Relaxed crystal structures

MnInAlSe4 (I-4), relaxed in r2SCAN+rVV10:
{"group": "I-4", "cell": {"a": 5.818, "c": 10.932}, "sites": [["Mn", "2a", 0, 0, 0], ["In", "2b", 0, 0, 0.5], ["Al", "2c", 0, 0.5, 0.25], ["Se", "8g", 0.2473, 0.2433, 0.1401]]}

MnGaAlS4 (P3m1), relaxed in r2SCAN+rVV10:
{"group": "P3m1", "cell": {"a": 3.676, "c": 12.243}, "sites": [["Mn", "1a", 0, 0, 0], ["S", "1b", "1/3", "2/3", 0.1121], ["Al", "1b", "1/3", "2/3", 0.2888], ["S", "1c", "2/3", "1/3", 0.3665], ["S", "1c", "2/3", "1/3", 0.8886], ["Ga", "1c", "2/3", "1/3", 0.7102], ["S", "1b", "1/3", "2/3", 0.6285]]}

MnScAlSe4 (P3m1), relaxed in r2SCAN+rVV10:
{"group": "P3m1", "cell": {"a": 3.897, "c": 25.754}, "sites": [["Se", "1a", 0, 0, 0], ["Mn", "1b", "1/3", "2/3", 0.0378], ["Se", "1b", "1/3", "2/3", 0.1378], ["Mn", "1a", 0, 0, 0.1756], ["Se", "1a", 0, 0, 0.275], ["Sc", "1c", "2/3", "1/3", 0.3302], ["Se", "1b", "1/3", "2/3", 0.3907], ["Al", "1b", "1/3", "2/3", 0.4817], ["Se", "1a", 0, 0, 0.5194], ["Se", "1c", "2/3", "1/3", 0.6379], ["Sc", "1a", 0, 0, 0.6911], ["Se", "1b", "1/3", "2/3", 0.7534], ["Al", "1b", "1/3", "2/3", 0.8439], ["Se", "1c", "2/3", "1/3", 0.8823]]}

MnScAlSe4 (P3m1), relaxed in r2SCAN+rVV10:
{"group": "P3m1", "cell": {"a": 3.915, "c": 12.76}, "sites": [["Se", "1a", 0, 0, 0], ["Mn", "1b", "1/3", "2/3", 0.0721], ["Se", "1b", "1/3", "2/3", 0.2766], ["Sc", "1c", "2/3", "1/3", 0.3849], ["Se", "1a", 0, 0, 0.508], ["Al", "1a", 0, 0, 0.6926], ["Se", "1b", "1/3", "2/3", 0.7665]]}

MnGaAlTe4 (Pmn21), relaxed in r2SCAN+rVV10:
{"group": "Pmn2_1", "cell": {"a": 4.19, "b": 17.026, "c": 6.173}, "sites": [["Mn", "2a", 0, 0.0679, 0], ["Te", "2a", 0, 0.93, 0.7769], ["Al", "2a", 0, 0.7966, 1.0087], ["Te", "2a", 0, 0.2015, 0.7701], ["Te", "2a", 0, 0.6833, 0.7376], ["Ga", "2a", 0, 0.564, 0.991], ["Te", "2a", 0, 0.432, 0.7633]]}

MnIn2Te3Se (Pmm2), relaxed in r2SCAN+rVV10:
{"group": "Pmm2", "cell": {"a": 4.37, "b": 26.074, "c": 6.118}, "sites": [["Mn", "1a", 0, 0, 0], ["Te", "1c", 0.5, 0, 0.2579], ["Mn", "2h", 0.5, 0.0884, 0.4896], ["Te", "2g", 0, 0.0868, 0.7538], ["In", "2g", 0, 0.1803, 0.002], ["Te", "2h", 0.5, 0.18, 0.2907], ["Se", "2g", 0, 0.2536, 0.7294], ["In", "2g", 0, 0.3299, 0.9886], ["Te", "2h", 0.5, 0.3268, 0.2876], ["In", "2h", 0.5, 0.424, 0.4878], ["Te", "2g", 0, 0.427, 0.7867], ["Se", "1d", 0.5, 0.5, 0.2287]]}

MnGaAlTe4 (P-1), relaxed in r2SCAN+rVV10:
{"group": "P-1", "cell": {"a": 4.157, "b": 6.284, "c": 17.138, "alpha": 88.65, "beta": 89.23, "gamma": 89.48}, "sites": [["Mn", "2i", 0.2105, 0.4618, 0.4191], ["Ga", "2i", 0.2536, 0.0357, 0.9202], ["Al", "2i", 0.2592, 0.0417, 0.6999], ["Te", "2i", 0.2362, 0.2164, 0.293], ["Te", "2i", 0.2441, 0.2312, 0.0584], ["Te", "2i", 0.2563, 0.3106, 0.8085], ["Te", "2i", 0.2893, 0.2637, 0.5641]]}

Mn3In2Ga2Al2Te12 (Pmm2), relaxed in r2SCAN+rVV10:
{"group": "Pmm2", "cell": {"a": 4.247, "b": 25.807, "c": 6.222}, "sites": [["Mn", "1a", 0, 0, 0], ["Te", "1c", 0.5, 0, 0.2653], ["Mn", "2h", 0.5, 0.0906, 0.4863], ["Te", "2g", 0, 0.088, 0.7581], ["Al", "2g", 0, 0.1758, -0.0098], ["Te", "2h", 0.5, 0.1772, 0.2467], ["Te", "2g", 0, 0.2484, 0.7133], ["In", "2g", 0, 0.3328, -0.0209], ["Te", "2h", 0.5, 0.3314, 0.2809], ["Ga", "2h", 0.5, 0.4226, 0.4748], ["Te", "2g", 0, 0.4263, 0.7423], ["Te", "1d", 0.5, 0.5, 0.2172]]}

Mn2Ga2Al2Te7Se (Pm), relaxed in r2SCAN+rVV10:
{"group": "Pm", "cell": {"a": 16.764, "b": 4.166, "c": 6.099, "beta": 90.21}, "sites": [["Mn", "1a", 0.0654, 0, 0], ["Se", "1b", 0.0668, 0.5, 0.2395], ["Mn", "1b", 0.9383, 0.5, 0.4595], ["Te", "1a", 0.9321, 0, 0.7431], ["Al", "1b", 0.19, 0.5, 0.4629], ["Te", "1a", 0.1911, 0, 0.7279], ["Te", "1b", 0.3064, 0.5, 0.194], ["Ga", "1b", 0.4276, 0.5, 0.4521], ["Te", "1a", 0.4239, 0, 0.7278], ["Ga", "1a", 0.5591, 0, 0.9531], ["Te", "1b", 0.563, 0.5, 0.229], ["Te", "1a", 0.68, 0, 0.6977], ["Al", "1a", 0.7954, 0, 0.9708], ["Te", "1b", 0.7994, 0.5, 0.2372]]}

MnGaAlTe3Se (Pmn21), relaxed in r2SCAN+rVV10:
{"group": "Pmn2_1", "cell": {"a": 4.149, "b": 16.514, "c": 6.016}, "sites": [["Mn", "2a", 0, 0.0582, 0], ["Se", "2a", 0, 0.9355, 0.7485], ["Al", "2a", 0, 0.8092, 0.9683], ["Te", "2a", 0, 0.1907, 0.7385], ["Te", "2a", 0, 0.6904, 0.6973], ["Ga", "2a", 0, 0.5675, 0.957], ["Te", "2a", 0, 0.429, 0.7365]]}

Mn3In2Al4Te7Se5 (Pmm2), relaxed in r2SCAN+rVV10:
{"group": "Pmm2", "cell": {"a": 4.182, "b": 24.966, "c": 5.975}, "sites": [["Mn", "1a", 0, 0, 0], ["Se", "1c", 0.5, 0, 0.2389], ["Mn", "2h", 0.5, 0.0799, 0.4938], ["Se", "2g", 0, 0.0817, 0.7397], ["Al", "2g", 0, 0.1664, 0.9566], ["Te", "2h", 0.5, 0.1659, 0.2261], ["Se", "2g", 0, 0.239, 0.7096], ["Al", "2g", 0, 0.3138, 0.9474], ["Te", "2h", 0.5, 0.3138, 0.2265], ["In", "2h", 0.5, 0.4134, 0.4475], ["Te", "2g", 0, 0.4102, 0.7624], ["Te", "1d", 0.5, 0.5, 0.1719]]}

Mn2InGaAl2Te6Se2 (Pm), relaxed in r2SCAN+rVV10:
{"group": "Pm", "cell": {"a": 16.672, "b": 4.186, "c": 6.06, "beta": 90.16}, "sites": [["Mn", "1a", 0.0568, 0, 0], ["Se", "1b", 0.0601, 0.5, 0.2458], ["Al", "1b", 0.1846, 0.5, 0.4674], ["Te", "1a", 0.1868, 0, 0.7339], ["Te", "1b", 0.2992, 0.5, 0.1916], ["In", "1b", 0.4307, 0.5, 0.4614], ["Te", "1a", 0.4295, 0, 0.7729], ["Ga", "1a", 0.5726, 0, 0.9603], ["Te", "1b", 0.5783, 0.5, 0.2358], ["Te", "1a", 0.6925, 0, 0.6963], ["Al", "1a", 0.8105, 0, 0.9658], ["Te", "1b", 0.8107, 0.5, 0.2326], ["Se", "1a", 0.9351, 0, 0.7461], ["Mn", "1b", 0.94, 0.5, 0.5011]]}

MnGaAlTe3Se (Pmn21), relaxed in r2SCANh:
{"group": "Pmn2_1", "cell": {"a": 4.181, "b": 16.712, "c": 6.072}, "sites": [["Mn", "2a", 0, 0.0589, 0], ["Se", "2a", 0, 0.9346, 0.7484], ["Al", "2a", 0, 0.8096, 0.9666], ["Te", "2a", 0, 0.1888, 0.7309], ["Te", "2a", 0, 0.6914, 0.7009], ["Ga", "2a", 0, 0.5679, 0.95], ["Te", "2a", 0, 0.4323, 0.7243]]}

MnGaAlTe3Se (P1), relaxed in r2SCAN+rVV10:
{"group": "P1", "cell": {"a": 5.973, "b": 6.035, "c": 7.158, "alpha": 65.5, "beta": 64.91, "gamma": 90.7}, "sites": [["Mn", "1a", 0, 0, 0], ["Ga", "1a", 0.4826, 0.4823, -0.0092], ["Al", "1a", 0.7615, 0.235, 0.4771], ["Se", "1a", 0.1243, 0.1181, 0.2508], ["Te", "1a", 0.5906, 0.603, 0.2608], ["Te", "1a", 0.3691, 0.8555, 0.7172], ["Te", "1a", 0.8885, 0.3966, 0.7155]]}

MnGaAlTe3Se (P3m1), relaxed in r2SCAN+rVV10:
{"group": "P3m1", "cell": {"a": 4.081, "c": 13.732}, "sites": [["Mn", "1a", 0, 0, 0], ["Te", "1b", "1/3", "2/3", 0.1117], ["Al", "1b", "1/3", "2/3", 0.2962], ["Se", "1c", "2/3", "1/3", 0.3654], ["Te", "1c", "2/3", "1/3", 0.8883], ["Ga", "1c", "2/3", "1/3", 0.7033], ["Te", "1b", "1/3", "2/3", 0.613]]}

MnGaAlTe3Se (P2), relaxed in r2SCAN+rVV10:
{"group": "P2", "cell": {"a": 5.97, "b": 11.448, "c": 6.051, "beta": 90.86}, "sites": [["Mn", "1a", 0, 0, 0], ["Al", "1d", 0.5, -0.009, 0.5], ["Se", "2e", 0.2571, 0.1115, 0.2713], ["Al", "1b", 0, 0.2177, 0.5], ["Te", "2e", 0.7399, 0.3324, 0.2241], ["Mn", "1d", 0.5, 0.4704, 0.5], ["Ga", "1a", 0, 0.4729, 0], ["Te", "2e", 0.7705, 0.614, 0.7413], ["Ga", "1c", 0.5, 0.7316, 0], ["Te", "2e", 0.2419, 0.8556, 0.7337]]}
